Relaxed structures from a DFT study of CH2CHCCH2 adsorbed on Ir(111)

They can include metastable forms and reference structures, such as a clean host or a free molecule. Learned potentials proposed many of the starting structures, and made any amorphous part.

A slab (C4H5Ir96), relaxed in rev-vdW-DF2 with the first 64 atoms held:
105
Lattice="10.9144 0 0 -5.4572 9.4522 0 0 0 27.5" pbc="T T F"
Ir 1.364 0.788 6
Ir 4.093 0.788 6
Ir 6.822 0.788 6
Ir 9.55 0.788 6
Ir 0 3.151 6
Ir 2.729 3.151 6
Ir 5.457 3.151 6
Ir 8.186 3.151 6
Ir -1.364 5.514 6
Ir 1.364 5.514 6
Ir 4.093 5.514 6
Ir 6.822 5.514 6
Ir -2.729 7.877 6
Ir 0 7.877 6
Ir 2.729 7.877 6
Ir 5.457 7.877 6
Ir 0 0 8.228
Ir 2.729 0 8.228
Ir 5.457 0 8.228
Ir 8.186 0 8.228
Ir -1.364 2.363 8.228
Ir 1.364 2.363 8.228
Ir 4.093 2.363 8.228
Ir 6.822 2.363 8.228
Ir -2.729 4.726 8.228
Ir 0 4.726 8.228
Ir 2.729 4.726 8.228
Ir 5.457 4.726 8.228
Ir -4.093 7.089 8.228
Ir -1.364 7.089 8.228
Ir 1.364 7.089 8.228
Ir 4.093 7.089 8.228
Ir 0 1.575 10.456
Ir 2.729 1.575 10.456
Ir 5.457 1.575 10.456
Ir 8.186 1.575 10.456
Ir -1.364 3.938 10.456
Ir 1.364 3.938 10.456
Ir 4.093 3.938 10.456
Ir 6.822 3.938 10.456
Ir -2.729 6.301 10.456
Ir 0 6.301 10.456
Ir 2.729 6.301 10.456
Ir 5.457 6.301 10.456
Ir -4.093 8.665 10.456
Ir -1.364 8.665 10.456
Ir 1.364 8.665 10.456
Ir 4.093 8.665 10.456
Ir 1.364 0.788 12.684
Ir 4.093 0.788 12.684
Ir 6.822 0.788 12.684
Ir 9.55 0.788 12.684
Ir 0 3.151 12.684
Ir 2.729 3.151 12.684
Ir 5.457 3.151 12.684
Ir 8.186 3.151 12.684
Ir -1.364 5.514 12.684
Ir 1.364 5.514 12.684
Ir 4.093 5.514 12.684
Ir 6.822 5.514 12.684
Ir -2.729 7.877 12.684
Ir 0 7.877 12.684
Ir 2.729 7.877 12.684
Ir 5.457 7.877 12.684
Ir 4.087 2.346 14.907
Ir -1.354 2.357 14.903
Ir 1.369 2.35 14.902
Ir 6.823 2.356 14.893
Ir -2.722 4.733 14.902
Ir 0.001 4.725 14.904
Ir 2.731 4.719 14.892
Ir 5.463 4.722 14.898
Ir -4.074 7.09 14.92
Ir -1.375 7.092 14.922
Ir 1.36 7.088 14.897
Ir 4.102 7.09 14.893
Ir -5.43 9.437 14.928
Ir -2.724 9.449 14.918
Ir -0.01 9.442 14.899
Ir 2.733 9.447 14.907
Ir -0.008 1.578 17.076
Ir 5.495 1.576 17.064
Ir 8.197 1.571 17.081
Ir -1.352 3.921 17.077
Ir 1.372 3.944 17.075
Ir 4.107 3.942 17.072
Ir 6.827 3.915 17.069
Ir 0.026 6.284 17.084
Ir 2.735 6.295 17.077
Ir 5.428 6.277 17.068
Ir 1.373 8.659 17.084
Ir 4.098 8.651 17.079
Ir 2.74 1.634 17.158
Ir -2.728 6.252 17.151
Ir -4.105 8.643 17.211
Ir -1.308 8.648 17.186
C -2.519 9.061 18.778
C 2.891 1.016 19.184
C -2.97 6.626 19.224
C -3.409 8.045 19.256
H 3.825 1.397 19.616
H 7.21 5.943 19.669
H -1.979 6.478 19.678
H 2.014 1.301 19.785
H -4.176 8.337 19.988

A slab (C4H5Ir96), relaxed in rev-vdW-DF2 with the first 64 atoms held:
105
Lattice="10.9144 0 0 -5.4572 9.4522 0 0 0 27.5" pbc="T T F"
Ir 1.364 0.788 6
Ir 4.093 0.788 6
Ir 6.822 0.788 6
Ir 9.55 0.788 6
Ir 0 3.151 6
Ir 2.729 3.151 6
Ir 5.457 3.151 6
Ir 8.186 3.151 6
Ir -1.364 5.514 6
Ir 1.364 5.514 6
Ir 4.093 5.514 6
Ir 6.822 5.514 6
Ir -2.729 7.877 6
Ir 0 7.877 6
Ir 2.729 7.877 6
Ir 5.457 7.877 6
Ir 0 0 8.228
Ir 2.729 0 8.228
Ir 5.457 0 8.228
Ir 8.186 0 8.228
Ir -1.364 2.363 8.228
Ir 1.364 2.363 8.228
Ir 4.093 2.363 8.228
Ir 6.822 2.363 8.228
Ir -2.729 4.726 8.228
Ir 0 4.726 8.228
Ir 2.729 4.726 8.228
Ir 5.457 4.726 8.228
Ir -4.093 7.089 8.228
Ir -1.364 7.089 8.228
Ir 1.364 7.089 8.228
Ir 4.093 7.089 8.228
Ir 0 1.575 10.456
Ir 2.729 1.575 10.456
Ir 5.457 1.575 10.456
Ir 8.186 1.575 10.456
Ir -1.364 3.938 10.456
Ir 1.364 3.938 10.456
Ir 4.093 3.938 10.456
Ir 6.822 3.938 10.456
Ir -2.729 6.301 10.456
Ir 0 6.301 10.456
Ir 2.729 6.301 10.456
Ir 5.457 6.301 10.456
Ir -4.093 8.665 10.456
Ir -1.364 8.665 10.456
Ir 1.364 8.665 10.456
Ir 4.093 8.665 10.456
Ir 1.364 0.788 12.684
Ir 4.093 0.788 12.684
Ir 6.822 0.788 12.684
Ir 9.55 0.788 12.684
Ir 0 3.151 12.684
Ir 2.729 3.151 12.684
Ir 5.457 3.151 12.684
Ir 8.186 3.151 12.684
Ir -1.364 5.514 12.684
Ir 1.364 5.514 12.684
Ir 4.093 5.514 12.684
Ir 6.822 5.514 12.684
Ir -2.729 7.877 12.684
Ir 0 7.877 12.684
Ir 2.729 7.877 12.684
Ir 5.457 7.877 12.684
Ir 1.38 2.349 14.908
Ir 4.09 2.345 14.911
Ir -1.348 2.358 14.904
Ir 6.827 2.357 14.893
Ir -2.716 4.739 14.908
Ir 0.007 4.724 14.904
Ir 2.736 4.717 14.891
Ir 5.467 4.721 14.898
Ir -4.077 7.096 14.919
Ir -1.372 7.093 14.923
Ir 1.363 7.088 14.897
Ir 4.105 7.087 14.894
Ir -5.446 9.449 14.899
Ir -2.734 9.448 14.922
Ir -0.018 9.432 14.916
Ir 2.734 9.448 14.905
Ir 0.014 1.563 17.075
Ir 5.516 1.583 17.063
Ir 8.21 1.571 17.079
Ir -1.339 3.917 17.079
Ir 1.384 3.938 17.076
Ir 4.114 3.945 17.074
Ir 6.837 3.923 17.071
Ir 0.051 6.278 17.081
Ir 2.745 6.294 17.077
Ir 5.439 6.274 17.071
Ir 1.392 8.655 17.082
Ir 4.111 8.651 17.077
Ir 2.762 1.607 17.173
Ir -2.697 6.241 17.155
Ir -4.122 8.658 17.186
Ir -1.309 8.685 17.183
C -2.953 8.167 18.78
C 3.056 1.134 19.22
C -2.921 6.771 19.207
C -1.995 9.152 19.219
H 7.042 6.375 19.577
H 2.078 1.304 19.696
H 3.819 1.783 19.669
H -2.068 6.482 19.839
H -1.242 8.831 19.955
